Relaxed point defects in GaN2In (P3m1)

Each is one defect in a periodic cell, named by the atoms that it adds and removes. Nearby atoms may have rearranged, and its site needn't be the most stable one. Unless it was free, the lattice is the bulk crystal's, which may come from another functional.

One Ga vacancy (Ga26In27N54, net moment 0.8 μB), relaxed in r2SCAN:
107
Lattice="-10.0763 0 0 5.0382 -8.7264 0 -15.1145 8.7264 16.5202" pbc="T T T"
Ga -5.082 -6.762 0.03
Ga -1.672 -6.773 0.027
Ga 1.67 -6.78 0.044
Ga -6.729 -3.874 0.044
Ga -3.366 -3.872 0.046
Ga -0.003 -3.877 0.04
Ga -8.405 -0.983 0.027
Ga -1.689 -0.967 0.046
Ga -5.043 -0.967 0.051
N -5.071 -6.768 1.978
N -1.693 -6.783 1.994
N 1.66 -6.774 1.982
N -6.739 -3.868 1.982
N -3.348 -3.874 1.984
N -0.005 -3.876 1.991
N -8.407 -0.96 1.994
N -5.042 -0.967 2.008
N -1.678 -0.981 1.984
Ga -8.437 0.993 2.349
Ga -8.399 -4.847 2.58
Ga -5.044 -4.831 2.628
Ga -1.69 -4.831 2.565
Ga -10.097 -1.939 2.565
Ga -6.718 -1.947 2.576
Ga -3.351 -1.944 2.6
Ga -11.773 0.966 2.628
Ga -5.032 0.974 2.576
N -8.394 -4.85 4.534
N -1.668 -4.826 4.524
N -5.024 -4.614 4.49
N -10.09 -1.96 4.524
N -6.728 -1.934 4.53
N -3.358 -1.94 4.55
N -11.951 0.841 4.49
N -8.493 1.025 4.451
N -5.048 0.976 4.53
Ga -10.066 -3.885 5.11
Ga -6.67 -3.928 5.116
Ga -3.407 -3.853 5.127
Ga -5.032 -0.973 5.119
Ga -11.801 -0.941 5.127
N -9.355 1.523 5.076
Ga -13.369 1.923 5.116
Ga -8.4 -1.299 5.206
Ga -6.434 2.106 5.206
N -10.085 -3.874 7.038
N -5.045 -0.965 7.039
N -6.694 -3.903 7.056
N -3.396 -3.914 7.066
N -11.744 -0.92 7.066
N -8.41 -0.933 7.056
N -13.403 1.931 7.056
N -6.756 1.932 7.056
In -11.605 1.071 7.791
In -8.581 1.076 7.769
In -10.089 3.697 7.791
In -13.438 -1.938 7.853
In -10.097 -1.937 7.89
In -6.704 -1.944 7.879
In -15.104 0.96 7.879
In -16.806 3.895 7.89
In -13.439 3.88 7.862
N -8.409 0.976 9.945
N -13.441 -1.936 9.995
N -10.08 -1.941 10.017
N -6.724 -1.934 10.009
N -15.122 0.973 10.009
N -11.753 0.978 9.971
N -16.794 3.882 10.017
N -13.447 3.885 10.001
N -10.082 3.871 9.971
In -15.116 -0.969 10.834
In -11.766 -0.953 10.812
In -8.402 -0.947 10.816
In -16.816 1.932 10.816
In -13.428 1.939 10.811
In -10.078 1.94 10.827
In -18.493 4.848 10.812
In -15.116 4.849 10.847
In -11.752 4.842 10.811
N -15.121 -0.966 12.976
N -11.765 -0.965 12.963
N -8.403 -0.957 12.969
N -16.808 1.938 12.969
N -13.444 1.943 12.961
N -10.081 1.942 12.977
N -18.481 4.854 12.963
N -15.121 4.852 12.985
N -11.763 4.854 12.961
In -18.483 0.975 13.814
In -15.121 0.976 13.794
In -11.767 0.972 13.792
In -20.161 3.887 13.792
In -16.806 3.881 13.792
In -13.437 3.88 13.796
In -21.841 6.79 13.794
In -18.478 6.79 13.798
In -15.123 6.796 13.792
N -18.487 0.977 16.007
N -15.124 0.972 15.979
N -11.773 0.973 15.971
N -20.164 3.892 15.971
N -16.798 3.882 15.974
N -13.443 3.883 15.972
N -21.839 6.794 15.979
N -18.483 6.793 15.978
N -15.12 6.789 15.974
